Relaxed point defects in PdGe64 (R-3m)

Each is one defect in a periodic cell, named by the atoms that it adds and removes. Nearby atoms may have rearranged, and its site needn't be the most stable one. Unless it was free, the lattice is the bulk crystal's, which may come from another functional.

One interstitial Au atom (AuGe64Pd, charge +3), relaxed in r2SCAN:
66
Lattice="8.0602 4.6536 6.5719 -8.0602 4.6536 6.5719 0 -9.3071 6.5719" pbc="T T T"
Ge 0.018 -2.369 2.859
Ge -2.042 1.197 2.859
Ge 2.048 1.182 2.891
Ge -0.003 -0.004 3.56
Ge 0.05 0.028 6.01
Ge -0.076 -6.833 6.145
Ge -1.87 -3.653 6.147
Ge -4.104 0.207 6.145
Ge -5.946 3.357 6.144
Ge 5.951 3.438 6.117
Ge 2.074 -3.459 6.157
Ge 4.022 0.036 6.203
Ge -1.954 3.524 6.155
Ge 2.044 3.467 6.202
Pd -8.058 4.653 6.572
Ge 2 -1.144 6.947
Ge 0.015 2.301 6.948
Ge -1.866 -1.083 7.039
Ge 0.165 -4.61 7.146
Ge 4.024 2.322 7.112
Ge -3.902 2.443 7.146
Ge -4.018 -4.704 9.438
Ge 4.018 -4.692 9.38
Ge 1.985 -1.164 9.391
Ge 6.048 -1.166 9.418
Ge -6.083 -1.129 9.439
Ge -0.013 2.299 9.392
Ge -2.054 5.824 9.38
Ge 2.014 5.822 9.418
Ge -1.99 -1.149 9.484
Ge 0.027 -4.65 9.578
Ge -4.013 2.348 9.579
Ge 4.051 2.337 9.566
Ge -4.047 -2.337 10.144
Ge 4.017 -2.348 10.133
Ge -0.024 4.651 10.133
Ge 1.996 1.149 10.228
Ge -2.01 -5.82 10.294
Ge 2.057 -5.824 10.33
Ge 0.018 -2.299 10.321
Ge 6.087 1.129 10.275
Ge -6.044 1.166 10.296
Ge -1.98 1.163 10.322
Ge -4.014 4.69 10.332
Ge 4.021 4.704 10.274
Ge 3.907 -2.442 12.566
Ge -4.019 -2.322 12.598
Ge -0.162 4.608 12.566
Ge 1.872 1.074 12.672
Ge -0.01 -2.302 12.766
Ge -1.998 1.144 12.767
Au 4.025 2.327 13.145
Ge -2.04 -3.468 13.508
Ge -4.02 -0.036 13.508
Ge 1.959 -3.525 13.556
Ge -5.945 -3.438 13.596
Ge 5.952 -3.355 13.567
Ge 4.114 -0.207 13.567
Ge -2.072 3.46 13.556
Ge 1.877 3.663 13.567
Ge 0.084 6.831 13.567
Ge -0.048 -0.027 13.701
Ge 0.006 0.004 16.15
Ge -2.044 -1.182 16.821
Ge 2.046 -1.196 16.853
Ge -0.014 2.369 16.853

One interstitial Au atom (AuGe64Pd, charge +1), loosely relaxed in r2SCAN:
66
Lattice="8.0602 4.6536 6.5719 -8.0602 4.6536 6.5719 0 -9.3071 6.5719" pbc="T T T"
Pd 0.674 -0.527 1.842
Ge -0.029 -2.774 2.643
Ge 2.226 1.245 2.775
Ge -2.052 1.285 2.866
Ge 0.078 0.642 3.911
Au -0.839 -1.568 4.632
Ge -0.002 -6.967 6.11
Ge 1.965 -3.477 6.118
Ge -4.048 0.011 6.143
Ge 4.031 0.01 6.142
Ge -6.015 3.504 6.075
Ge -2.064 3.534 6.125
Ge 1.998 3.496 6.122
Ge 5.973 3.516 6.097
Ge -2.084 -3.568 6.164
Ge 0.029 0.128 6.399
Ge -0.028 -4.659 6.963
Ge -2.084 -1.176 7.021
Ge 2.037 -1.161 6.985
Ge -4.047 2.332 6.955
Ge 3.993 2.327 6.951
Ge -0.044 2.465 7.035
Ge -4.086 -4.613 9.413
Ge -0.035 -4.641 9.421
Ge 3.996 -4.63 9.404
Ge 6.015 -1.299 9.391
Ge -6.025 -1.205 9.417
Ge 2.021 -1.157 9.439
Ge -4.055 2.32 9.411
Ge 3.992 2.321 9.408
Ge -1.988 5.832 9.428
Ge 2.037 5.796 9.416
Ge -2.014 -1.174 9.474
Ge -0.026 2.366 9.467
Ge 1.993 -5.78 10.225
Ge -2.093 -5.728 10.231
Ge -4.036 -2.328 10.248
Ge 5.889 0.987 10.217
Ge -6.026 1.086 10.229
Ge -2.04 1.168 10.233
Ge 1.98 1.174 10.244
Ge 3.998 -2.351 10.263
Ge 0.01 -2.325 10.254
Ge -3.963 4.634 10.258
Ge 4.06 4.649 10.251
Ge 0.013 4.675 10.254
Ge -3.999 -2.285 12.695
Ge 0.001 -2.325 12.714
Ge 4.031 -2.346 12.719
Ge -2.05 1.157 12.686
Ge 1.968 1.168 12.698
Ge 0.001 4.611 12.692
Ge -0.066 6.963 13.327
Ge -6.029 -3.459 13.429
Ge -2.021 -3.467 13.541
Ge 2.01 -3.499 13.53
Ge 6.059 -3.488 13.546
Ge -4.078 0.031 13.522
Ge -0.042 0.001 13.521
Ge 3.937 -0.026 13.538
Ge -2.03 3.475 13.507
Ge 2.015 3.483 13.533
Ge -0.026 -0.014 15.981
Ge 1.991 -1.174 16.767
Ge -2.062 -1.145 16.786
Ge 0.005 2.301 16.8
